Relaxed surfaces of Mg3Pt17Ga4 (I4/mmm)

Miller indices refer to the conventional cell with roughly a = 4.0 Å, c = 46.1 Å. A slab's termination, or an adsorbate's site, needn't be the most stable one. Unless it was free, the lattice is the bulk crystal's, which may come from another functional.

A (001) slab with CO added as an adsorbate (CGa16Mg12OPt68), relaxed in r2SCAN with the first 52 atoms held:
98
Lattice="7.9271 0 0 0 7.9271 0 0 0 37.3103" pbc="T T F"
Ga 0 0 6.134
Ga 3.964 0 6.134
Ga 0 3.964 6.134
Ga 3.964 3.964 6.134
Pt 1.982 0 7.711
Pt 5.945 0 7.711
Pt 0 1.982 7.711
Pt 3.964 1.982 7.711
Pt 1.982 3.964 7.711
Pt 5.945 3.964 7.711
Pt 0 5.945 7.711
Pt 3.964 5.945 7.711
Mg 0 0 9.686
Mg 3.964 0 9.686
Pt 1.982 1.982 9.675
Pt 5.945 1.982 9.675
Mg 0 3.964 9.686
Mg 3.964 3.964 9.686
Pt 1.982 5.945 9.675
Pt 5.945 5.945 9.675
Pt 1.982 0 11.628
Pt 5.945 0 11.628
Pt 0 1.982 11.628
Pt 3.964 1.982 11.628
Pt 1.982 3.964 11.628
Pt 5.945 3.964 11.628
Pt 0 5.945 11.628
Pt 3.964 5.945 11.628
Ga 0 0 13.535
Ga 3.964 0 13.535
Pt 1.982 1.982 13.532
Pt 5.945 1.982 13.532
Ga 0 3.964 13.535
Ga 3.964 3.964 13.535
Pt 1.982 5.945 13.532
Pt 5.945 5.945 13.532
Pt 1.982 0 15.44
Pt 5.945 0 15.44
Pt 0 1.982 15.44
Pt 3.964 1.982 15.44
Pt 1.982 3.964 15.44
Pt 5.945 3.964 15.44
Pt 0 5.945 15.44
Pt 3.964 5.945 15.44
Mg 0 0 17.405
Mg 3.964 0 17.405
Pt 1.982 1.982 17.405
Pt 5.945 1.982 17.405
Mg 0 3.964 17.405
Mg 3.964 3.964 17.405
Pt 1.982 5.945 17.405
Pt 5.945 5.945 17.405
Pt 1.982 0 19.369
Pt 5.945 0 19.368
Pt 0 1.982 19.369
Pt 3.963 1.982 19.369
Pt 1.982 3.963 19.369
Pt 5.945 3.963 19.368
Pt 0 5.945 19.368
Pt 3.963 5.945 19.368
Pt 1.982 1.982 21.263
Pt 5.945 1.982 21.27
Ga 3.971 3.971 21.276
Ga 7.92 3.971 21.276
Pt 1.982 5.945 21.27
Pt 5.945 5.945 21.278
Ga 3.971 7.92 21.276
Ga 7.92 7.92 21.276
Pt 1.982 0.001 23.159
Pt 5.945 0.005 23.177
Pt 0.001 1.982 23.159
Pt 3.962 1.982 23.159
Pt 1.982 3.962 23.159
Pt 5.945 3.959 23.177
Pt 0.005 5.945 23.177
Pt 3.959 5.945 23.177
Mg 0.025 0.025 25.112
Mg 3.939 0.025 25.112
Pt 1.982 1.982 25.13
Pt 5.945 1.982 25.137
Mg 0.025 3.939 25.112
Mg 3.939 3.939 25.112
Pt 1.982 5.945 25.137
Pt 5.945 5.945 25.104
Pt 5.945 0.015 27.036
Pt 5.945 3.948 27.036
Pt 0.015 5.945 27.036
Pt 3.948 5.945 27.036
Pt 1.982 0.015 27.228
Pt 0.015 1.982 27.228
Pt 3.949 1.982 27.228
Pt 1.982 3.949 27.228
C 1.982 1.982 28.279
Ga 4.129 4.129 28.722
Ga 7.762 4.129 28.722
Ga 4.129 7.762 28.722
Ga 7.762 7.762 28.722
O 1.982 1.982 29.483

A (001) slab with CO added as an adsorbate (CGa16Mg12OPt68), relaxed in r2SCAN with the first 52 atoms held:
98
Lattice="7.9271 0 0 0 7.9271 0 0 0 37.3103" pbc="T T F"
Ga 0 0 6.134
Ga 3.964 0 6.134
Ga 0 3.964 6.134
Ga 3.964 3.964 6.134
Pt 1.982 0 7.711
Pt 5.945 0 7.711
Pt 0 1.982 7.711
Pt 3.964 1.982 7.711
Pt 1.982 3.964 7.711
Pt 5.945 3.964 7.711
Pt 0 5.945 7.711
Pt 3.964 5.945 7.711
Mg 0 0 9.686
Mg 3.964 0 9.686
Pt 1.982 1.982 9.675
Pt 5.945 1.982 9.675
Mg 0 3.964 9.686
Mg 3.964 3.964 9.686
Pt 1.982 5.945 9.675
Pt 5.945 5.945 9.675
Pt 1.982 0 11.628
Pt 5.945 0 11.628
Pt 0 1.982 11.628
Pt 3.964 1.982 11.628
Pt 1.982 3.964 11.628
Pt 5.945 3.964 11.628
Pt 0 5.945 11.628
Pt 3.964 5.945 11.628
Ga 0 0 13.535
Ga 3.964 0 13.535
Pt 1.982 1.982 13.532
Pt 5.945 1.982 13.532
Ga 0 3.964 13.535
Ga 3.964 3.964 13.535
Pt 1.982 5.945 13.532
Pt 5.945 5.945 13.532
Pt 1.982 0 15.44
Pt 5.945 0 15.44
Pt 0 1.982 15.44
Pt 3.964 1.982 15.44
Pt 1.982 3.964 15.44
Pt 5.945 3.964 15.44
Pt 0 5.945 15.44
Pt 3.964 5.945 15.44
Mg 0 0 17.405
Mg 3.964 0 17.405
Pt 1.982 1.982 17.405
Pt 5.945 1.982 17.405
Mg 0 3.964 17.405
Mg 3.964 3.964 17.405
Pt 1.982 5.945 17.405
Pt 5.945 5.945 17.405
Pt 1.981 -0.001 19.369
Pt 5.946 -0.001 19.369
Pt 0 1.978 19.374
Pt 3.964 1.981 19.367
Pt 1.982 3.962 19.368
Pt 5.945 3.962 19.368
Pt 0 5.946 19.356
Pt 3.964 5.943 19.377
Pt 1.983 1.982 21.274
Pt 5.944 1.982 21.274
Ga 0 3.97 21.272
Ga 3.964 3.962 21.274
Pt 1.963 5.942 21.274
Pt 5.964 5.942 21.274
Ga 0 7.914 21.285
Ga 3.964 7.923 21.266
Pt 3.964 5.942 23.146
Pt 1.985 0.005 23.176
Pt 5.942 0.005 23.176
Pt 0 1.981 23.164
Pt 3.964 1.979 23.174
Pt 1.989 3.952 23.179
Pt 5.938 3.952 23.179
Pt 0 5.938 23.193
Mg 0 0.049 25.099
Mg 3.964 0.008 25.093
Mg 0 3.893 25.101
Mg 3.964 3.943 25.121
Pt 2.021 5.932 25.102
Pt 5.906 5.932 25.102
Pt 1.948 1.98 25.18
Pt 5.98 1.98 25.18
Pt 0 5.939 26.879
Pt 1.999 0.009 27.081
Pt 5.928 0.009 27.081
Pt 3.964 1.967 27.127
Pt 1.986 3.958 27.12
Pt 5.941 3.958 27.12
Pt 3.964 5.946 27.101
Pt 0 2.01 27.441
Ga 0 7.527 28.635
Ga 3.964 3.964 28.671
Ga 0 4.301 28.667
Ga 3.964 7.907 28.682
C 0 1.603 29.34
O 0 2.009 30.438

A (001) slab with CO added as an adsorbate (CGa16Mg12OPt68), relaxed in r2SCAN with the first 52 atoms held:
98
Lattice="7.9271 0 0 0 7.9271 0 0 0 37.3103" pbc="T T F"
Ga 0 0 6.134
Ga 3.964 0 6.134
Ga 0 3.964 6.134
Ga 3.964 3.964 6.134
Pt 1.982 0 7.711
Pt 5.945 0 7.711
Pt 0 1.982 7.711
Pt 3.964 1.982 7.711
Pt 1.982 3.964 7.711
Pt 5.945 3.964 7.711
Pt 0 5.945 7.711
Pt 3.964 5.945 7.711
Mg 0 0 9.686
Mg 3.964 0 9.686
Pt 1.982 1.982 9.675
Pt 5.945 1.982 9.675
Mg 0 3.964 9.686
Mg 3.964 3.964 9.686
Pt 1.982 5.945 9.675
Pt 5.945 5.945 9.675
Pt 1.982 0 11.628
Pt 5.945 0 11.628
Pt 0 1.982 11.628
Pt 3.964 1.982 11.628
Pt 1.982 3.964 11.628
Pt 5.945 3.964 11.628
Pt 0 5.945 11.628
Pt 3.964 5.945 11.628
Ga 0 0 13.535
Ga 3.964 0 13.535
Pt 1.982 1.982 13.532
Pt 5.945 1.982 13.532
Ga 0 3.964 13.535
Ga 3.964 3.964 13.535
Pt 1.982 5.945 13.532
Pt 5.945 5.945 13.532
Pt 1.982 0 15.44
Pt 5.945 0 15.44
Pt 0 1.982 15.44
Pt 3.964 1.982 15.44
Pt 1.982 3.964 15.44
Pt 5.945 3.964 15.44
Pt 0 5.945 15.44
Pt 3.964 5.945 15.44
Mg 0 0 17.405
Mg 3.964 0 17.405
Pt 1.982 1.982 17.405
Pt 5.945 1.982 17.405
Mg 0 3.964 17.405
Mg 3.964 3.964 17.405
Pt 1.982 5.945 17.405
Pt 5.945 5.945 17.405
Pt 1.981 0 19.368
Pt 5.946 0 19.368
Pt 0 1.981 19.368
Pt 3.964 1.981 19.369
Pt 1.981 3.964 19.369
Pt 5.946 3.964 19.369
Pt 0 5.946 19.368
Pt 3.964 5.946 19.369
Ga 0 0 21.269
Ga 3.964 0 21.27
Pt 1.978 1.978 21.276
Pt 5.949 1.978 21.276
Ga 0 3.964 21.27
Ga 3.964 3.964 21.263
Pt 1.978 5.949 21.276
Pt 5.949 5.949 21.276
Pt 1.979 0 23.182
Pt 5.948 0 23.182
Pt 0 1.979 23.182
Pt 3.964 1.987 23.169
Pt 1.987 3.964 23.169
Pt 5.94 3.964 23.169
Pt 0 5.948 23.182
Pt 3.964 5.94 23.169
Mg 0 0 25.136
Mg 3.964 0 25.075
Pt 1.986 1.986 25.138
Pt 5.941 1.986 25.138
Mg 0 3.964 25.075
Mg 3.964 3.964 25.118
Pt 1.986 5.941 25.138
Pt 5.941 5.941 25.138
Pt 2.035 0 27.11
Pt 5.893 0 27.11
Pt 0 2.035 27.11
Pt 3.964 1.977 27.094
Pt 1.977 3.964 27.094
Pt 5.95 3.964 27.094
Pt 0 5.893 27.11
Pt 3.964 5.95 27.094
Ga 0 0 28.454
Ga 3.964 0 28.712
Ga 0 3.964 28.712
Ga 3.964 3.964 28.669
C 0 0 30.5
O 0 0 31.631
